Relaxed structures from a DFT study of a free-standing (110) film of 6 cation layers cut from tetragonal (P42/nmc) HfO2; indexed on a 3.6 × 3.6 × 5.2 Å cell, bare

They can include metastable forms, forms that only their symmetry keeps from distorting, and reference structures, such as a clean host or a free molecule. Many lattices were held, and may come from another functional. Learned potentials proposed many of the starting structures, and made any amorphous part.

A film (12 Hf and 24 O atoms), relaxed in r2SCAN+rVV10:
36
Lattice="5.0421 0 0 0 5.1571 0 0 0 29.3" pbc="T T F"
O 1.091 2.39 7.021
O 3.572 4.769 7.278
Hf 2.335 1.128 7.914
Hf 4.897 3.554 8.153
O 1.084 5.03 8.721
O 3.807 1.97 9.063
O 1.315 2.295 9.608
O 4.043 4.352 10.003
Hf 0.197 0.804 10.493
Hf 2.727 3.108 10.876
O 1.513 4.697 11.338
O 3.782 1.517 11.811
O 1.237 1.935 12.194
O 3.521 3.915 12.683
Hf 2.314 0.378 13.123
Hf 4.84 2.648 13.537
O 0.997 4.264 13.969
O 3.769 1.072 14.48
O 1.274 1.503 14.82
O 4.046 3.468 15.331
Hf 0.203 5.084 15.763
Hf 2.729 2.197 16.177
O 1.521 3.817 16.617
O 3.806 0.639 17.106
O 1.261 1.057 17.489
O 3.53 3.035 17.962
Hf 2.315 4.623 18.424
Hf 4.846 1.771 18.807
O 1 3.379 19.297
O 3.728 0.279 19.692
O 1.235 0.605 20.237
O 3.959 2.701 20.579
Hf 0.146 4.177 21.147
Hf 2.707 1.447 21.386
O 1.47 2.962 22.022
O 3.952 0.185 22.279

A film (12 Hf and 24 O atoms), relaxed in r2SCAN+rVV10 with its symmetry held:
36
Lattice="5.0421 0 0 0 5.1571 0 0 0 28.7" pbc="T T F"
O 3.786 1.266 7.01
O 1.256 3.891 7.01
Hf 0 2.579 7.892
Hf 2.521 0 8.01
O 1.258 1.379 8.908
O 3.784 3.778 8.908
O 3.716 1.171 9.541
O 1.327 3.986 9.541
Hf 0 0 10.509
Hf 2.521 2.579 10.554
O 1.304 1.09 11.63
O 3.738 4.067 11.63
O 3.749 1.543 11.975
O 1.293 3.614 11.975
Hf 2.521 0 13.022
Hf 0 2.579 13.141
O 3.782 0.977 14.35
O 1.261 1.517 14.35
O 3.782 3.64 14.35
O 1.261 4.18 14.35
Hf 2.521 2.579 15.559
Hf 0 0 15.678
O 3.814 1.543 16.725
O 1.228 3.614 16.725
O 1.217 1.09 17.07
O 3.825 4.067 17.07
Hf 0 2.579 18.146
Hf 2.521 0 18.191
O 3.848 1.171 19.159
O 1.195 3.986 19.159
O 1.263 1.379 19.792
O 3.779 3.778 19.792
Hf 0 0 20.69
Hf 2.521 2.579 20.808
O 3.777 1.266 21.69
O 1.265 3.891 21.69

A film (12 Hf and 24 O atoms), relaxed in r2SCAN+rVV10:
36
Lattice="5.0421 0 0 0 5.1571 0 0 0 29.1" pbc="T T F"
O 1.662 4.424 7.014
O 4.055 1.839 7.224
Hf 0.448 3.138 7.933
Hf 2.838 0.527 8.116
O 4.187 4.351 8.794
O 1.38 1.674 9.036
O 1.562 4.192 9.559
O 3.821 1.555 9.92
Hf 0.093 0.077 10.528
Hf 2.431 2.749 10.795
O 3.495 4.47 11.444
O 1.188 1.297 11.794
O 0.987 3.861 12.054
O 3.391 2.153 12.546
Hf 2.562 0.15 13.058
Hf 0.157 2.482 13.4
O 4.4 0.446 13.89
O 1.816 3.966 14.502
O 1.554 1.364 14.607
O 4.306 3.294 15.023
Hf 0.329 5.036 15.632
Hf 2.623 2.563 15.972
O 4.021 1.111 16.516
O 1.095 3.59 16.983
O 1.448 0.987 17.283
O 3.503 3.401 17.688
Hf 4.973 2.061 18.24
Hf 2.191 4.667 18.603
O 3.728 0.767 19.148
O 0.751 3.49 19.51
O 1.058 0.966 20.041
O 3.139 3.754 20.356
Hf 4.554 5.033 20.974
Hf 1.885 2.494 21.169
O 3.371 1.227 21.842
O 0.67 3.764 22.086
